Relaxed structures: AgMg(110) on Ta2C(01−12) (anti-CdI2 structure)

The metal film is strained to fit the substrate, and the learned potential PET-MAD placed it. DFT then relaxed the substrate's upper half and the film's two nearest planes, with the rest of the film rigid.

The strained film alone (36 Ag and 36 Mg atoms), relaxed in r2SCAN+rVV10:
72
Lattice="3.1028 7.2948 0 -15.5141 7.2948 0 0 0 28.0938" pbc="T T F"
Mg -2.968 5.754 15.222
Mg -0.124 4.679 15.445
Mg -5.636 7.116 15.416
Mg -10.629 9.559 15.405
Mg -6.144 10.32 15.405
Mg -11.253 12.794 15.437
Mg 0.48 1.453 15.459
Mg -9.9 6.295 15.46
Mg -0.892 8.02 15.485
Ag -3.588 8.967 15.63
Ag -2.09 2.737 15.663
Ag -4.77 3.747 15.703
Ag -7.349 5.019 15.722
Ag 1.681 6.737 15.692
Ag -12.471 7.497 15.719
Ag -8.099 8.393 15.712
Ag -13.141 10.769 15.706
Ag -8.689 11.541 15.709
Ag -0.581 6.29 17.848
Ag -10.252 7.93 17.84
Mg -1.752 1.033 17.909
Ag 0.108 3.085 17.878
Mg -6.904 3.398 17.881
Mg -2.51 4.276 17.906
Ag -9.515 4.619 17.856
Mg 2.018 5.09 17.924
Ag -5.095 5.545 17.857
Mg -12.104 5.864 17.949
Mg -7.678 6.702 17.926
Ag -14.69 7.088 17.887
Mg -3.159 7.474 17.898
Ag -5.76 8.721 17.857
Mg -12.823 9.134 17.927
Ag -10.919 11.155 17.862
Ag -4.332 2.146 17.979
Mg -8.341 9.934 17.959
Mg 0.475 1.426 20.225
Ag -2.111 2.642 20.225
Mg -4.697 3.858 20.225
Mg -0.215 4.668 20.225
Ag -7.282 5.074 20.225
Ag -2.8 5.884 20.225
Mg -9.868 6.29 20.225
Ag 1.681 6.695 20.225
Mg -5.386 7.1 20.225
Ag -12.454 7.505 20.225
Mg -0.904 7.911 20.225
Ag -7.972 8.316 20.225
Ag -3.49 9.126 20.225
Mg -10.557 9.532 20.225
Mg -6.076 10.342 20.225
Ag -13.143 10.748 20.225
Ag -8.661 11.558 20.225
Mg -11.247 12.774 20.225
Mg -1.766 1.021 22.549
Ag -4.352 2.237 22.549
Ag 0.13 3.047 22.549
Mg -6.937 3.453 22.549
Mg -2.456 4.263 22.549
Ag -9.523 4.668 22.549
Mg 2.026 5.074 22.549
Ag -5.041 5.479 22.549
Mg -12.109 5.884 22.549
Ag -0.559 6.29 22.549
Mg -7.627 6.695 22.549
Ag -14.694 7.1 22.549
Mg -3.145 7.505 22.549
Ag -10.213 7.911 22.549
Ag -5.731 8.721 22.549
Mg -12.798 9.126 22.549
Mg -8.316 9.937 22.549
Ag -10.902 11.153 22.549

The substrate's slab alone (30 C and 60 Ta atoms), relaxed in r2SCAN+rVV10:
90
Lattice="3.1028 7.2948 0 -15.5141 7.2948 0 0 0 28.0938" pbc="T T F"
Ta -10.859 5.422 5.5
Ta -7.756 5.422 5.5
Ta -4.653 5.422 5.5
Ta -1.55 5.422 5.5
Ta 1.553 5.422 5.5
Ta -10.859 12.717 5.5
C -6.204 3.929 5.597
C -3.102 3.929 5.597
C 0.001 3.929 5.597
C -12.41 11.224 5.597
C -9.307 11.224 5.597
C -6.204 11.224 5.597
Ta -4.653 2.494 6.101
Ta -1.55 2.494 6.101
Ta -13.961 9.789 6.101
Ta -10.858 9.789 6.101
Ta -7.756 9.789 6.101
Ta -4.653 9.789 6.101
Ta 0.001 0.162 7.157
Ta -12.411 7.457 7.157
Ta -9.308 7.457 7.157
Ta -6.205 7.457 7.157
Ta -3.102 7.457 7.157
Ta 0.001 7.457 7.157
C -10.859 5.945 7.527
C -7.756 5.945 7.527
C -4.653 5.945 7.527
C -1.551 5.945 7.527
C 1.552 5.945 7.527
C -10.859 13.24 7.527
Ta -9.308 4.449 7.847
Ta -6.205 4.449 7.847
Ta -3.102 4.449 7.847
Ta 0.001 4.449 7.847
Ta -12.41 11.744 7.847
Ta -9.308 11.744 7.847
Ta -1.551 2.131 8.99
Ta -13.963 9.426 8.99
Ta -10.86 9.426 8.99
Ta -7.757 9.426 8.99
Ta -4.654 9.426 8.99
Ta -1.551 9.426 8.99
C 0 0.624 9.308
C -12.411 7.919 9.308
C -9.309 7.919 9.308
C -6.206 7.919 9.308
C -3.103 7.919 9.308
C 0 7.919 9.308
Ta -10.86 6.411 9.625
Ta -7.757 6.411 9.625
Ta -4.654 6.411 9.625
Ta -1.551 6.411 9.625
Ta 1.551 6.411 9.625
Ta -10.86 13.706 9.625
Ta -6.205 4.094 10.77
Ta -3.102 4.094 10.77
Ta 0.001 4.094 10.77
Ta -12.411 11.389 10.77
Ta -9.308 11.389 10.77
Ta -6.205 11.389 10.77
C -4.654 2.598 11.089
C -1.551 2.598 11.089
C -13.962 9.892 11.089
C -10.859 9.892 11.089
C -7.756 9.892 11.089
C -4.653 9.892 11.089
Ta 0.001 1.086 11.458
Ta -12.411 8.38 11.458
Ta -9.308 8.38 11.458
Ta -6.205 8.38 11.458
Ta -3.102 8.38 11.458
Ta 0.001 8.38 11.458
Ta -10.858 6.049 12.517
Ta -7.755 6.049 12.517
Ta -4.652 6.049 12.517
Ta -1.55 6.049 12.517
Ta 1.553 6.049 12.517
Ta -10.858 13.344 12.517
C -9.307 4.615 13.02
C -6.204 4.615 13.02
C -3.101 4.615 13.02
C 0.002 4.615 13.02
C -12.41 11.91 13.02
C -9.307 11.91 13.02
Ta -4.653 3.12 13.115
Ta -1.55 3.12 13.115
Ta -13.962 10.415 13.115
Ta -10.859 10.415 13.115
Ta -7.756 10.415 13.115
Ta -4.653 10.415 13.115

The strained film alone (36 Ag and 36 Mg atoms), relaxed in r2SCAN+rVV10:
72
Lattice="3.1028 7.2948 0 -15.5141 7.2948 0 0 0 28.0938" pbc="T T F"
Mg 0.401 1.519 15.16
Mg -4.77 3.951 15.16
Mg -0.289 4.761 15.16
Mg -9.942 6.382 15.16
Mg -5.46 7.193 15.16
Mg -0.978 8.004 15.16
Mg -10.631 9.624 15.16
Mg -6.149 10.435 15.16
Mg -11.321 12.867 15.16
Ag -2.185 2.736 15.443
Ag -7.356 5.167 15.443
Ag -2.874 5.978 15.443
Ag 1.607 6.788 15.443
Ag -12.528 7.599 15.443
Ag -8.046 8.409 15.443
Ag -3.564 9.22 15.443
Ag -13.217 10.841 15.443
Ag -8.735 11.651 15.443
Ag -4.425 2.33 17.553
Ag 0.057 3.141 17.553
Ag -9.596 4.762 17.553
Ag -5.115 5.573 17.553
Ag -0.633 6.383 17.553
Ag -14.768 7.194 17.553
Ag -10.286 8.004 17.553
Ag -5.804 8.815 17.553
Ag -10.975 11.246 17.553
Mg -1.839 1.114 17.669
Mg -7.011 3.545 17.669
Mg -2.529 4.356 17.669
Mg 1.953 5.166 17.669
Mg -12.182 5.977 17.669
Mg -7.7 6.787 17.669
Mg -3.218 7.598 17.669
Mg -12.871 9.219 17.669
Mg -8.39 10.03 17.669
Mg 0.401 1.519 19.947
Ag -2.185 2.734 19.947
Mg -4.771 3.95 19.947
Mg -0.289 4.761 19.947
Ag -7.356 5.166 19.947
Ag -2.874 5.976 19.947
Mg -9.942 6.382 19.947
Ag 1.607 6.787 19.947
Mg -5.46 7.192 19.947
Ag -12.528 7.598 19.947
Mg -0.978 8.003 19.947
Ag -8.046 8.408 19.947
Ag -3.564 9.219 19.947
Mg -10.632 9.624 19.947
Mg -6.15 10.434 19.947
Ag -13.217 10.84 19.947
Ag -8.735 11.65 19.947
Mg -11.321 12.866 19.947
Mg -1.84 1.113 22.271
Ag -4.426 2.329 22.271
Ag 0.056 3.14 22.271
Mg -7.012 3.545 22.271
Mg -2.53 4.355 22.271
Ag -9.597 4.761 22.271
Mg 1.952 5.166 22.271
Ag -5.115 5.571 22.271
Mg -12.183 5.976 22.271
Ag -0.634 6.382 22.271
Mg -7.701 6.787 22.271
Ag -14.769 7.192 22.271
Mg -3.219 7.598 22.271
Ag -10.287 8.003 22.271
Ag -5.805 8.813 22.271
Mg -12.873 9.219 22.271
Mg -8.391 10.029 22.271
Ag -10.976 11.245 22.271
